Relaxed point defects in TiV2O7 (Pa-3)

Each is one defect in a periodic cell, named by the atoms that it adds and removes. Nearby atoms may have rearranged, and its site needn't be the most stable one. Unless it was free, the lattice is the bulk crystal's, which may come from another functional.

One interstitial O atom (O57Ti8V16, charge -2), loosely relaxed in r2SCAN:
81
Lattice="8.5662 8.5662 0 8.5662 0 -8.5662 0 8.5662 -8.5662" pbc="T T T"
Ti 8.586 8.578 -17.118
Ti 12.876 12.874 -17.091
O 12.193 12.588 -15.414
O 9.121 8.08 -15.344
O 10.564 10.549 -15.276
V 11.458 11.445 -14.282
V 9.58 7.624 -13.777
O 9.141 6.002 -13.555
O 11.249 7.778 -13.568
O 12.549 10.229 -13.607
O 10.229 12.086 -13.181
Ti 12.873 8.616 -12.825
Ti 8.617 12.864 -12.833
Ti 17.092 12.861 -12.837
Ti 12.862 17.093 -12.831
O 12.851 12.82 -12.74
O 8.725 8.64 -12.603
O 6.014 9.403 -12.448
O 15.483 13.616 -12.316
O 13.378 15.473 -12.103
O 7.976 11.261 -11.866
V 13.807 13.798 -11.866
V 7.535 9.635 -11.747
O 9.43 4.727 -11.15
O 11.839 9.085 -11.235
O 9.304 13.592 -11.164
O 3.65 9.144 -11.096
O 13.678 13.459 -10.16
O 7.492 9.149 -10.111
V 11.666 9.658 -9.654
V 9.624 5.386 -9.607
O 9.192 7.038 -9.628
V 3.385 9.524 -9.464
O 12.304 11.216 -9.509
V 9.527 13.792 -9.504
O 3.602 11.185 -9.251
O 10.023 9.64 -9.209
O 11.23 5.217 -9.121
O 1.804 9.048 -9.078
O 11.176 13.731 -9.112
O 8.889 15.289 -9.057
Ti 8.54 8.538 -8.591
O 12.543 8.579 -8.567
O 8.677 12.501 -8.642
Ti 12.854 12.871 -8.604
O 8.559 4.548 -8.469
O 4.53 8.62 -8.456
O 15.304 8.123 -8.158
O 5.969 11.951 -8.084
O 8.113 1.801 -8.035
O 5.963 3.504 -7.998
O 13.586 6.022 -7.963
O 7.048 7.471 -7.955
V 13.759 7.672 -7.657
V 7.601 3.35 -7.58
O 4.753 5.933 -7.602
O 7.898 10.035 -7.524
V 7.55 11.701 -7.539
V 5.421 7.48 -7.439
O 9.622 7.944 -7.078
O 11.958 12.167 -7.009
O 13.569 8 -6.007
O 7.743 12.356 -5.997
O 7.782 3.598 -5.919
O 5.323 7.974 -5.828
V 3.228 3.238 -5.361
V 9.586 7.532 -5.426
O 9.099 5.921 -5.241
O 3.682 1.632 -5.085
O 1.616 3.45 -4.898
O 11.1 7.781 -4.723
O 8.41 8.575 -4.615
O 4.259 4.311 -4.429
O 6.876 5.177 -3.837
O 5.941 9.308 -3.474
O 8.022 11.146 -3.497
O 4.724 6.877 -3.371
V 5.267 5.277 -3.323
V 7.611 9.51 -3.343
O 5.105 4.66 -1.757
O 8.081 8.942 -1.827

One interstitial O atom (O57Ti8V16, charge -1, atomic moments summing to 0.8 μB), loosely relaxed in r2SCAN:
81
Lattice="8.5662 8.5662 0 8.5662 0 -8.5662 0 8.5662 -8.5662" pbc="T T T"
Ti 8.584 8.589 -17.119
O 9.168 8.094 -15.353
O 12.033 12.706 -15.43
O 11.045 10.319 -15.026
V 11.654 11.639 -14.126
V 9.602 7.612 -13.793
O 9.146 5.994 -13.603
O 11.281 7.755 -13.561
O 12.695 10.243 -13.634
O 10.229 12.121 -13.272
Ti 17.095 12.87 -12.852
O 12.877 12.697 -12.844
Ti 12.838 17.072 -12.822
O 8.747 8.603 -12.605
O 6.022 9.312 -12.462
O 15.464 13.658 -12.326
O 13.299 15.391 -12.153
O 7.958 11.236 -11.961
V 13.79 13.749 -11.92
V 7.541 9.604 -11.777
O 11.812 9.099 -11.277
O 9.417 4.776 -11.182
O 9.297 13.531 -11.177
O 3.694 9.123 -11.061
O 13.627 13.413 -10.238
O 7.51 9.179 -10.128
V 11.67 9.639 -9.674
V 9.624 5.423 -9.633
O 9.189 7.066 -9.627
O 12.317 11.189 -9.52
V 9.504 13.788 -9.516
V 3.393 9.527 -9.439
O 11.249 5.259 -9.186
O 10.037 9.644 -9.197
O 3.579 11.2 -9.226
O 1.804 9.075 -9.081
O 11.142 13.665 -9.1
O 8.916 15.322 -9.114
Ti 12.845 4.326 -8.557
O 12.562 8.542 -8.622
Ti 8.537 8.57 -8.586
O 8.566 12.569 -8.639
Ti 12.848 12.84 -8.62
O 8.578 4.565 -8.495
O 4.513 8.629 -8.4
O 5.982 3.471 -8.074
O 15.323 8.151 -8.097
O 8.22 1.833 -7.972
O 13.617 6.011 -7.977
O 7.037 7.497 -7.961
O 5.874 11.941 -7.991
O 4.779 5.912 -7.675
V 13.761 7.665 -7.661
V 7.61 3.372 -7.608
O 7.879 10.069 -7.546
V 7.488 11.723 -7.525
V 5.42 7.463 -7.434
O 9.586 7.974 -7.053
O 3.437 3.587 -6.997
O 13.496 7.987 -6.021
O 7.71 12.352 -5.976
O 7.754 3.67 -5.95
O 5.322 7.877 -5.791
V 3.224 3.233 -5.351
V 9.546 7.568 -5.401
O 9.051 5.96 -5.203
O 3.688 1.64 -5.044
O 1.6 3.441 -4.911
O 11.06 7.813 -4.696
O 8.387 8.625 -4.581
O 4.229 4.327 -4.399
Ti 8.572 4.31 -4.288
Ti 4.32 8.506 -4.225
O 6.855 5.166 -3.826
O 5.897 9.333 -3.47
O 7.976 11.19 -3.471
V 5.257 5.251 -3.295
O 4.73 6.871 -3.282
V 7.57 9.554 -3.322
O 8.027 9.001 -1.795
O 5.137 4.605 -1.741

One interstitial Ti atom (O56Ti9V16, charge +4), loosely relaxed in r2SCAN:
81
Lattice="8.5662 8.5662 0 8.5662 0 -8.5662 0 8.5662 -8.5662" pbc="T T T"
Ti 17.097 17.077 -17.11
O 11.262 11.88 -15.581
O 9.198 8.148 -15.373
V 9.51 7.691 -13.752
V 11.629 11.727 -13.79
O 12.373 10.251 -13.63
O 8.973 6.099 -13.525
O 11.172 7.793 -13.46
O 10.116 11.716 -13.099
O 12.626 12.968 -13.103
Ti 17.088 12.887 -12.929
Ti 8.542 12.904 -12.758
O 8.628 8.793 -12.676
O 5.898 9.433 -12.263
O 15.335 13.443 -12.328
O 13.514 15.471 -12.15
V 13.738 13.815 -11.951
O 7.797 11.386 -11.845
V 7.482 9.709 -11.701
O 3.429 8.944 -11.151
O 11.935 9.097 -11.23
O 9.447 13.532 -11.189
O 9.173 4.893 -11.142
O 13.448 13.42 -10.324
O 7.614 9.209 -10.083
V 9.598 5.456 -9.644
V 3.443 9.419 -9.575
V 11.78 9.585 -9.622
O 9.367 7.085 -9.465
V 9.535 13.867 -9.539
O 3.607 11.146 -9.395
O 12.435 11.126 -9.435
O 9.23 15.553 -9.304
O 11.148 4.731 -9.245
O 10.155 9.607 -9.128
O 11.081 13.521 -8.976
O 1.817 9.526 -8.923
O 8.32 12.864 -8.729
O 12.68 8.434 -8.602
O 4.478 8.477 -8.58
Ti 12.841 12.805 -8.612
Ti 10.329 2.89 -8.452
Ti 8.61 8.687 -8.491
O 8.812 4.349 -8.432
O 6.062 3.352 -8.168
O 15.387 7.833 -8.149
O 7.057 7.611 -7.94
O 5.737 11.844 -7.873
O 8.592 1.976 -7.768
O 4.964 5.819 -7.73
O 13.316 5.866 -7.707
V 13.79 7.543 -7.614
O 8.015 10.259 -7.578
V 7.456 11.847 -7.575
V 7.574 3.38 -7.491
V 5.446 7.425 -7.488
O 3.576 3.623 -6.919
O 9.474 8.032 -6.897
O 7.724 12.491 -6.059
O 13.689 8.099 -6.04
O 7.596 3.775 -5.874
O 5.17 7.931 -5.889
V 3.299 3.284 -5.293
V 9.638 7.451 -5.306
O 9.285 5.769 -5.238
O 3.609 1.642 -5.015
O 1.703 3.681 -4.857
O 11.244 7.661 -4.833
O 4.457 4.226 -4.31
Ti 4.306 8.527 -4.261
Ti 12.884 8.558 -4.345
O 8.582 8.361 -4.219
O 6.987 5.422 -3.81
O 8.116 11.098 -3.678
O 5.976 9.293 -3.64
O 4.692 6.843 -3.375
V 5.38 5.322 -3.326
V 7.626 9.526 -3.288
O 5.362 4.77 -1.655
O 7.917 9.291 -1.609
Ti 4.505 4.345 -0.161

One interstitial Ti atom (O56Ti9V16, charge +3, atomic moments summing to 0.9 μB), loosely relaxed in r2SCAN:
81
Lattice="8.5662 8.5662 0 8.5662 0 -8.5662 0 8.5662 -8.5662" pbc="T T T"
Ti 17.111 17.105 -17.108
O 11.292 11.901 -15.555
O 9.212 8.136 -15.374
V 9.509 7.688 -13.75
V 11.623 11.72 -13.805
O 12.384 10.238 -13.631
O 8.972 6.097 -13.515
O 11.169 7.782 -13.456
O 10.105 11.723 -13.102
O 12.636 12.971 -13.103
Ti 8.546 12.896 -12.765
O 8.626 8.798 -12.683
O 5.897 9.441 -12.266
O 15.338 13.44 -12.34
O 13.517 15.473 -12.149
V 13.738 13.811 -11.966
O 7.795 11.387 -11.829
V 7.479 9.712 -11.702
O 3.419 8.946 -11.164
O 11.921 9.083 -11.222
O 9.445 13.544 -11.192
O 9.194 4.812 -11.147
O 13.455 13.412 -10.334
O 7.603 9.204 -10.088
V 9.591 5.454 -9.656
V 3.444 9.421 -9.579
V 11.77 9.584 -9.618
O 9.342 7.096 -9.45
O 12.422 11.129 -9.451
V 9.537 13.875 -9.54
O 3.622 11.147 -9.385
O 9.227 15.56 -9.3
O 11.168 4.755 -9.19
O 10.146 9.616 -9.126
O 11.086 13.53 -8.983
O 1.81 9.548 -8.941
O 8.327 12.867 -8.733
O 12.678 8.448 -8.59
O 4.484 8.478 -8.567
Ti 12.855 12.803 -8.626
Ti 10.33 2.918 -8.472
Ti 8.604 8.663 -8.501
O 8.813 4.365 -8.391
O 6.067 3.374 -8.175
O 15.397 7.87 -8.145
O 7.054 7.605 -7.926
O 5.737 11.857 -7.861
O 8.566 1.96 -7.76
O 4.949 5.822 -7.734
O 13.351 5.887 -7.708
V 13.8 7.56 -7.608
O 8 10.255 -7.592
V 7.452 11.846 -7.579
V 7.584 3.385 -7.489
V 5.438 7.426 -7.483
O 3.578 3.614 -6.932
O 9.478 8.045 -6.891
O 7.737 12.485 -6.061
O 13.693 8.104 -6.03
O 7.594 3.761 -5.862
O 5.173 7.911 -5.875
V 3.306 3.283 -5.305
O 9.28 5.764 -5.253
V 9.642 7.441 -5.312
O 3.611 1.641 -5.025
O 1.708 3.675 -4.877
O 11.247 7.65 -4.837
Ti 8.529 12.879 -4.355
O 4.456 4.234 -4.324
Ti 4.299 8.538 -4.264
Ti 12.876 8.557 -4.33
O 8.577 8.339 -4.223
O 6.984 5.415 -3.802
O 8.11 11.076 -3.707
O 5.971 9.284 -3.629
O 4.69 6.845 -3.365
V 5.375 5.322 -3.318
V 7.625 9.511 -3.298
O 5.34 4.758 -1.656
O 7.925 9.291 -1.621
Ti 4.47 4.35 -0.149

One interstitial V atom (O56Ti8V17, charge +5), loosely relaxed in r2SCAN:
81
Lattice="8.5662 8.5662 0 8.5662 0 -8.5662 0 8.5662 -8.5662" pbc="T T T"
O 13.57 14.425 -16.149
O 11.125 11.775 -15.548
O 9.199 8.181 -15.349
V 9.477 7.665 -13.744
V 11.681 11.762 -13.725
O 8.975 6.047 -13.622
O 12.403 10.289 -13.559
O 11.117 7.841 -13.365
O 12.744 13.002 -13.161
O 10.199 11.782 -12.988
Ti 8.528 12.904 -12.751
O 8.474 8.668 -12.675
O 15.441 13.515 -12.175
O 5.779 9.465 -12.112
O 13.515 15.49 -12.095
O 7.773 11.333 -12.004
V 13.799 13.838 -11.93
V 7.419 9.679 -11.702
O 9.528 4.852 -11.281
O 12.009 9.105 -11.17
O 3.272 8.948 -11.136
O 9.255 13.484 -11.117
O 13.355 13.366 -10.371
O 7.618 9.282 -10.066
V 9.825 5.514 -9.781
V 3.46 9.535 -9.631
V 11.799 9.537 -9.553
O 9.108 6.991 -9.536
V 9.417 13.726 -9.449
O 11.468 5.403 -9.286
O 12.473 11.058 -9.285
O 9.211 15.418 -9.185
O 10.151 9.519 -9.117
O 10.972 13.315 -8.955
O 4.668 8.767 -8.722
O 1.944 9.419 -8.72
O 9.152 4.17 -8.613
O 8.191 12.776 -8.621
Ti 12.791 12.827 -8.611
Ti 8.55 16.997 -8.552
O 12.639 8.336 -8.527
Ti 8.576 8.651 -8.497
V 10.289 2.691 -8.333
O 6.173 3.579 -8.297
O 15.385 7.939 -8.164
O 4.761 5.994 -7.899
O 7.02 7.565 -7.897
O 5.563 11.773 -7.92
O 8.622 1.942 -7.838
V 7.676 3.473 -7.643
V 5.383 7.53 -7.557
V 13.836 7.575 -7.546
O 7.904 10.187 -7.531
V 7.277 11.752 -7.498
O 9.492 7.951 -6.955
O 3.782 3.676 -6.847
O 7.726 3.835 -6.046
O 5.051 8.001 -5.953
O 13.773 8.158 -5.975
O 7.519 12.403 -5.975
V 3.276 3.266 -5.286
V 9.657 7.436 -5.344
O 9.315 5.759 -5.204
O 1.632 3.613 -5.073
O 3.577 1.623 -5.005
O 11.274 7.635 -4.878
Ti 8.53 12.877 -4.38
O 8.61 8.392 -4.302
Ti 12.864 8.543 -4.345
Ti 4.313 8.515 -4.232
O 4.285 4.181 -4.124
O 6.9 5.343 -3.99
O 6.021 9.245 -3.624
O 8.134 11.103 -3.633
O 4.695 6.83 -3.396
V 5.353 5.295 -3.332
V 7.674 9.513 -3.302
O 5.531 4.812 -1.643
O 8.085 9.211 -1.646
O 3.191 2.788 -0.889
Ti 4.542 4.529 -0.198

One interstitial V atom (O56Ti8V17, charge +4, atomic moments summing to 0.9 μB), loosely relaxed in r2SCAN:
81
Lattice="8.5662 8.5662 0 8.5662 0 -8.5662 0 8.5662 -8.5662" pbc="T T T"
O 13.512 14.391 -16.186
O 11.149 11.751 -15.479
O 9.215 8.166 -15.339
V 9.487 7.656 -13.738
V 11.688 11.759 -13.697
O 8.995 6.038 -13.603
O 12.423 10.294 -13.498
O 11.129 7.834 -13.36
O 12.747 13.031 -13.179
O 10.217 11.794 -12.935
O 8.507 8.677 -12.667
O 5.825 9.474 -12.187
O 15.436 13.538 -12.21
O 13.499 15.511 -12.051
O 7.794 11.343 -11.976
V 13.796 13.855 -11.946
V 7.44 9.688 -11.707
O 9.506 4.82 -11.261
O 3.348 9.083 -11.169
O 12.024 9.077 -11.145
O 9.249 13.527 -11.135
O 13.374 13.337 -10.397
O 7.603 9.267 -10.072
V 9.815 5.486 -9.757
V 3.439 9.612 -9.619
O 9.097 6.975 -9.532
V 11.798 9.531 -9.535
V 9.433 13.743 -9.469
O 11.478 5.45 -9.342
O 12.467 11.058 -9.273
O 9.194 15.42 -9.168
O 10.145 9.511 -9.124
O 10.998 13.342 -9.004
O 1.893 9.398 -8.804
O 4.64 8.825 -8.69
O 9.123 4.216 -8.57
O 8.235 12.759 -8.636
Ti 12.813 12.84 -8.625
O 12.632 8.343 -8.497
Ti 8.568 8.627 -8.51
Ti 8.533 17.008 -8.533
O 6.167 3.662 -8.269
V 10.253 2.647 -8.238
O 15.38 7.896 -8.139
O 4.718 6.039 -7.944
O 6.994 7.585 -7.902
O 5.614 11.791 -7.928
O 8.493 1.911 -7.839
V 7.684 3.481 -7.637
V 5.351 7.566 -7.573
V 13.819 7.522 -7.542
O 7.92 10.176 -7.544
V 7.313 11.752 -7.508
O 9.495 7.949 -6.959
O 3.75 3.721 -6.865
O 7.776 3.819 -6.022
O 5.038 7.998 -5.952
O 13.754 8.067 -5.957
O 7.558 12.395 -5.978
V 3.277 3.258 -5.311
V 9.66 7.442 -5.345
O 9.331 5.767 -5.207
O 3.609 1.613 -5.097
O 1.633 3.583 -5.059
O 11.263 7.656 -4.848
Ti 8.538 12.862 -4.359
O 8.598 8.389 -4.309
Ti 12.866 8.557 -4.331
O 4.295 4.159 -4.15
Ti 8.536 4.336 -4.206
Ti 4.308 8.502 -4.225
O 6.901 5.336 -4
O 6.017 9.229 -3.627
O 8.116 11.1 -3.613
O 4.697 6.808 -3.395
V 5.355 5.272 -3.342
V 7.664 9.501 -3.299
O 5.527 4.762 -1.667
O 8.041 9.174 -1.651
O 3.278 2.829 -0.863
Ti 4.495 4.461 -0.247

O in place of one Ti atom (O57Ti7V16, charge -2), loosely relaxed in r2SCAN:
80
Lattice="8.5662 8.5662 0 8.5662 0 -8.5662 0 8.5662 -8.5662" pbc="T T T"
O 15.84 16.167 -16.001
O 12.004 12.357 -15.507
O 12.071 10.045 -13.977
V 11.734 11.698 -13.975
V 9.776 7.432 -13.933
O 9.094 5.852 -13.714
O 10.092 11.896 -13.577
O 11.312 7.519 -13.137
O 8.667 8.649 -13.141
Ti 4.191 8.562 -12.752
O 12.756 12.57 -12.833
Ti 8.6 12.826 -12.803
O 15.375 13.631 -12.45
O 5.997 9.076 -12.282
O 7.849 11.148 -12.166
O 13.177 15.31 -12.177
V 7.634 9.463 -12.014
V 13.768 13.728 -11.933
O 12.088 9.325 -11.278
O 3.407 9.077 -11.167
O 9.499 13.107 -11.202
O 9.313 4.897 -11.108
O 8.041 8.966 -10.435
O 15.569 9.246 -10.4
O 13.667 13.298 -10.304
O 9.276 15.485 -9.923
V 9.624 13.948 -9.671
V 11.94 9.532 -9.605
V 9.544 5.159 -9.452
V 3.165 9.666 -9.54
O 3.918 11.24 -9.422
O 12.205 11.174 -9.253
O 11.215 5.136 -9.108
O 8.931 6.689 -9.087
O 10.388 9.075 -9.08
O 11.261 13.776 -9.081
O 13.121 8.53 -8.786
Ti 8.56 8.577 -8.615
Ti 4.328 12.847 -8.589
Ti 12.797 12.89 -8.578
O 8.696 3.901 -8.505
O 8.479 13.199 -8.493
O 3.971 8.501 -8.425
O 6.743 8.072 -8.194
O 5.978 3.326 -8.125
O 8.187 10.396 -8.095
O 15.812 8.931 -8.006
O 5.053 5.906 -7.869
O 5.974 12.089 -7.919
O 13.532 6.038 -7.668
V 5.217 7.584 -7.615
V 7.64 11.94 -7.606
V 7.483 3.115 -7.458
V 14 7.631 -7.513
O 7.676 1.356 -6.985
O 1.444 7.731 -6.923
O 3.556 3.835 -6.822
O 9.112 8.12 -6.816
O 7.544 3.851 -5.972
O 5.119 7.855 -5.956
O 13.503 8.178 -6.031
O 7.9 12.117 -5.953
V 3.385 3.392 -5.184
V 9.453 7.586 -5.236
O 9.184 5.903 -5.101
O 3.932 1.814 -4.936
O 11.087 7.929 -4.907
O 1.775 3.487 -4.699
Ti 4.296 8.593 -4.346
Ti 0.02 4.268 -4.247
O 4.343 4.534 -4.209
O 5.851 9.706 -4.205
O 8.441 8.44 -4.124
O 7.02 5.207 -3.64
O 8.066 11.242 -3.372
O 5.096 7.141 -3.317
V 7.343 9.666 -3.342
V 5.417 5.485 -3.187
O 5.212 4.99 -1.577
O 1.609 1.267 -0.655

O in place of one Ti atom (O57Ti7V16, charge -1, atomic moments summing to 0.9 μB), loosely relaxed in r2SCAN:
80
Lattice="8.5662 8.5662 0 8.5662 0 -8.5662 0 8.5662 -8.5662" pbc="T T T"
O 15.743 16.477 -16.31
O 13.612 14.429 -16.056
O 11.887 12.269 -15.617
O 12.094 10.044 -13.975
V 11.693 11.682 -14.037
V 9.723 7.442 -13.872
O 9.038 5.863 -13.621
O 10.067 11.855 -13.556
O 8.573 8.685 -13.183
O 11.267 7.573 -13.096
O 12.748 12.6 -12.971
Ti 8.613 12.845 -12.76
Ti 12.733 17.109 -12.732
O 15.365 13.565 -12.363
O 5.949 9.089 -12.23
O 7.781 11.187 -12.198
O 13.184 15.293 -12.193
V 7.587 9.502 -12.013
V 13.728 13.694 -11.961
O 12.122 9.38 -11.258
O 3.307 8.986 -11.17
O 9.396 4.83 -11.106
O 9.467 13.088 -11.145
O 8.045 9.043 -10.441
O 15.69 9.096 -10.402
O 13.502 13.242 -10.349
O 9.303 15.45 -9.826
V 11.949 9.507 -9.588
V 3.129 9.668 -9.572
O 3.865 11.267 -9.571
V 9.558 13.896 -9.592
V 9.673 5.27 -9.507
O 11.34 5.277 -9.159
O 8.97 6.774 -9.23
O 10.384 9.132 -9.104
O 12.347 11.079 -9.099
O 11.17 13.633 -8.947
O 13.008 8.293 -8.776
Ti 4.222 4.329 -8.55
Ti 8.538 8.611 -8.629
Ti 4.335 12.769 -8.625
O 8.32 13.234 -8.458
O 8.875 4.065 -8.426
O 3.965 8.58 -8.407
O 6.141 3.45 -8.212
O 6.735 8.128 -8.2
O 8.243 10.422 -8.063
O 5.035 5.963 -7.969
O 15.638 9.243 -7.997
O 5.907 11.916 -7.902
V 5.203 7.624 -7.631
V 7.579 11.914 -7.571
V 7.617 3.286 -7.509
V 13.882 7.49 -7.509
O 7.903 1.383 -7.194
O 1.359 7.687 -6.876
O 9.119 8.049 -6.883
O 3.729 3.868 -6.736
O 7.549 3.891 -5.981
O 5.087 7.826 -5.96
O 13.549 8.148 -6.035
O 7.837 12.115 -5.916
V 9.493 7.552 -5.294
V 3.418 3.392 -5.127
O 9.244 5.872 -5.096
O 11.13 7.913 -5.005
O 3.918 1.795 -4.895
O 1.777 3.509 -4.76
Ti 4.296 8.586 -4.342
Ti 0.009 4.237 -4.239
O 8.5 8.425 -4.19
O 5.886 9.642 -4.165
O 4.34 4.48 -4.055
O 7.032 5.266 -3.659
O 5.038 7.122 -3.284
V 7.401 9.606 -3.341
O 8.105 11.185 -3.336
V 5.442 5.486 -3.122
O 5.345 5.012 -1.488
O 1.587 1.27 -0.629

O in place of one V atom (O57Ti8V15, charge +1), loosely relaxed in r2SCAN:
80
Lattice="8.5662 8.5662 0 8.5662 0 -8.5662 0 8.5662 -8.5662" pbc="T T T"
O 9.413 7.993 -15.498
O 11.276 12.645 -15.281
O 11.438 11.779 -14.353
V 9.566 7.486 -13.88
O 9.183 5.856 -13.759
O 10.555 11.734 -13.431
O 11.153 7.761 -13.32
O 8.424 8.403 -12.888
Ti 8.523 4.273 -12.795
O 12.955 13.145 -12.765
Ti 12.781 8.593 -12.696
O 5.96 9.65 -12.304
O 8.291 11.127 -12.153
O 15.569 13.724 -12.234
O 4.907 7.147 -11.951
V 7.595 9.595 -11.885
V 13.889 14.001 -11.791
O 9.544 4.846 -11.22
O 11.923 9.299 -11.222
O 9.464 13.294 -11.218
O 7.761 9.174 -10.242
O 13.615 13.496 -10.11
V 9.611 5.325 -9.61
V 3.187 9.684 -9.623
V 9.508 13.751 -9.57
O 9.081 6.933 -9.461
V 11.831 9.59 -9.516
O 9.054 15.375 -9.418
O 1.613 9.334 -9.159
O 12.375 11.147 -9.227
O 3.556 11.292 -9.179
O 11.227 5.25 -9.07
O 10.215 9.477 -9.047
O 11.09 13.594 -9.03
O 4.308 8.57 -8.774
O 8.605 4.223 -8.661
Ti 4.299 4.331 -8.557
Ti 12.883 4.386 -8.595
O 12.806 8.435 -8.616
Ti 8.56 8.574 -8.59
O 8.376 12.75 -8.622
Ti 8.514 17.035 -8.573
O 6.886 7.67 -8.073
O 15.443 7.592 -8.027
O 5.964 3.564 -7.886
O 7.932 1.597 -7.792
O 5.74 11.971 -7.827
V 5.26 7.633 -7.682
O 7.882 10.152 -7.679
V 7.595 3.245 -7.587
O 4.762 6.056 -7.632
O 13.298 5.885 -7.48
V 13.839 7.506 -7.493
V 7.422 11.776 -7.497
O 9.405 7.966 -6.943
O 3.434 3.92 -6.819
O 7.977 3.688 -5.987
O 5.07 8.287 -5.977
O 13.766 8.123 -5.937
O 7.716 12.263 -5.92
O 4.374 9.528 -5.807
O 3.781 1.702 -5.264
V 3.237 3.291 -5.276
V 9.634 7.54 -5.318
O 9.282 5.866 -5.111
O 1.625 3.351 -4.808
O 11.221 7.828 -4.848
Ti 4.343 0.093 -4.255
Ti 8.539 4.348 -4.281
O 8.519 8.488 -4.335
O 4.252 4.267 -4.099
O 6.914 5.083 -3.773
O 5.902 9.411 -3.652
O 4.849 6.905 -3.464
O 8.03 11.156 -3.386
V 7.547 9.537 -3.272
V 5.298 5.297 -3.227
O 3.397 0.854 -2.703
O 7.716 9.012 -1.674
O 5.228 4.912 -1.544

O in place of one V atom (O57Ti8V15, charge +3, atomic moments summing to 1.6 μB), loosely relaxed in r2SCAN:
80
Lattice="8.5662 8.5662 0 8.5662 0 -8.5662 0 8.5662 -8.5662" pbc="T T T"
O 9.285 8.078 -15.425
O 11.254 12.774 -15.259
O 11.363 11.816 -14.424
V 9.591 7.503 -13.864
O 11.244 7.803 -13.42
O 10.54 11.771 -13.444
O 13.154 13.057 -12.886
O 8.537 8.357 -12.738
Ti 12.756 8.479 -12.491
O 15.482 13.773 -12.388
O 5.997 9.528 -12.311
O 14.336 9.486 -12.199
O 8.263 11.125 -12.176
O 4.807 7.119 -11.86
V 7.622 9.584 -11.848
V 13.921 14.064 -11.74
O 9.438 4.92 -11.281
O 9.393 13.304 -11.198
O 11.808 9.169 -11.115
O 7.747 9.241 -10.179
O 13.666 13.481 -10.137
V 9.653 5.423 -9.671
V 3.212 9.674 -9.623
O 9.22 7.06 -9.521
V 9.482 13.686 -9.536
V 11.783 9.596 -9.42
O 9.007 15.293 -9.283
O 11.287 5.261 -9.207
O 1.691 9.133 -9.168
O 12.488 11.105 -9.22
O 3.419 11.277 -9.087
O 11.091 13.478 -9.064
O 10.172 9.669 -8.928
O 4.519 8.709 -8.838
O 8.633 4.401 -8.67
Ti 8.595 8.625 -8.575
O 8.367 12.625 -8.622
Ti 4.306 4.303 -8.549
O 12.655 8.411 -8.484
O 6.955 7.501 -8.113
O 8.01 1.708 -7.973
O 15.365 7.722 -8.048
O 6.01 3.672 -7.876
O 4.65 6.128 -7.751
V 5.342 7.627 -7.781
O 5.699 11.898 -7.795
V 7.659 3.33 -7.645
O 7.781 10.073 -7.576
O 13.334 5.837 -7.546
V 13.794 7.483 -7.467
V 7.379 11.723 -7.475
O 9.419 7.957 -6.945
O 3.483 3.932 -6.805
O 8.09 3.68 -6.029
O 5.224 8.282 -5.961
O 13.705 7.996 -5.873
O 4.395 9.327 -5.876
O 7.683 12.279 -5.907
O 3.884 1.716 -5.305
V 3.279 3.273 -5.283
V 9.572 7.609 -5.295
O 0.678 5.854 -5.226
O 9.243 5.938 -5.04
O 1.626 3.265 -4.843
O 11.139 7.946 -4.771
O 8.378 8.602 -4.434
Ti 8.543 4.352 -4.3
Ti 8.655 12.776 -4.319
Ti 4.312 0.116 -4.246
O 4.191 4.273 -4.078
O 6.862 5.047 -3.859
O 7.965 11.212 -3.378
O 4.837 6.873 -3.266
V 7.461 9.597 -3.292
V 5.307 5.225 -3.194
O 3.438 0.96 -2.72
O 7.751 8.977 -1.751
O 5.313 4.704 -1.564
Ti 4.308 4.337 -0.046
Ti 8.497 8.469 -0.028

O in place of one V atom (O57Ti8V15, charge -1), loosely relaxed in r2SCAN:
80
Lattice="8.5662 8.5662 0 8.5662 0 -8.5662 0 8.5662 -8.5662" pbc="T T T"
O 9.449 8.028 -15.513
O 11.108 12.597 -15.23
O 12.153 9.945 -14.091
O 11.439 12.119 -14.088
V 9.682 7.432 -13.927
O 10.52 12.077 -13.178
Ti 12.741 8.78 -13.075
O 13.382 12.932 -12.895
Ti 8.587 4.292 -12.789
O 8.762 8.432 -12.769
Ti 4.346 8.623 -12.789
O 6.13 9.355 -12.452
O 14.415 9.606 -12.298
O 8.194 11.151 -12.254
O 7.199 5.298 -12.06
O 13.398 15.557 -12.104
V 7.712 9.549 -11.913
V 14.03 13.93 -11.83
O 9.73 4.867 -11.28
O 11.834 9.178 -11.319
O 3.729 9.287 -11.053
O 9.283 13.269 -11.141
O 7.775 9.244 -10.238
O 13.618 13.421 -10.19
V 9.659 5.346 -9.664
V 11.804 9.542 -9.679
O 9.123 6.947 -9.52
V 3.264 9.578 -9.451
V 9.457 13.733 -9.519
O 12.381 11.109 -9.417
O 8.978 15.349 -9.371
O 1.623 9.216 -9.282
O 10.211 9.433 -9.076
O 3.48 11.235 -9.057
O 11.076 13.569 -9.075
O 11.222 5.24 -8.998
O 8.564 4.261 -8.794
O 12.827 8.379 -8.775
Ti 8.551 8.565 -8.59
Ti 12.85 12.836 -8.635
Ti 8.515 17.06 -8.578
O 8.397 12.748 -8.477
O 4.244 8.578 -8.39
O 6.919 7.635 -8.137
O 5.983 3.45 -8.01
O 15.44 7.712 -7.931
O 8.076 1.663 -7.797
O 5.757 11.918 -7.832
V 7.618 3.286 -7.66
O 4.776 5.897 -7.682
O 13.38 5.859 -7.586
V 13.788 7.523 -7.576
O 7.904 10.137 -7.626
V 5.34 7.486 -7.503
V 7.409 11.745 -7.412
O 3.438 3.672 -6.939
O 9.404 7.975 -6.917
O 7.943 3.837 -6.072
O 13.497 8.134 -6.041
O 5.352 7.874 -5.873
O 7.617 12.222 -5.81
V 3.249 3.336 -5.304
O 0.558 5.834 -5.289
V 9.549 7.657 -5.257
O 3.9 1.817 -4.978
O 9.263 5.979 -4.998
O 1.61 3.334 -4.896
O 2.73 7.437 -4.912
O 11.098 8.029 -4.705
O 8.38 8.613 -4.358
Ti 8.465 4.392 -4.32
O 4.11 4.57 -4.32
O 6.861 5.127 -3.845
V 5.238 5.376 -3.264
O 8.049 11.238 -3.291
O 4.92 6.962 -3.236
V 7.444 9.645 -3.237
O 7.609 9.029 -1.654
O 5.129 4.715 -1.633
Ti 4.318 4.331 -0.064
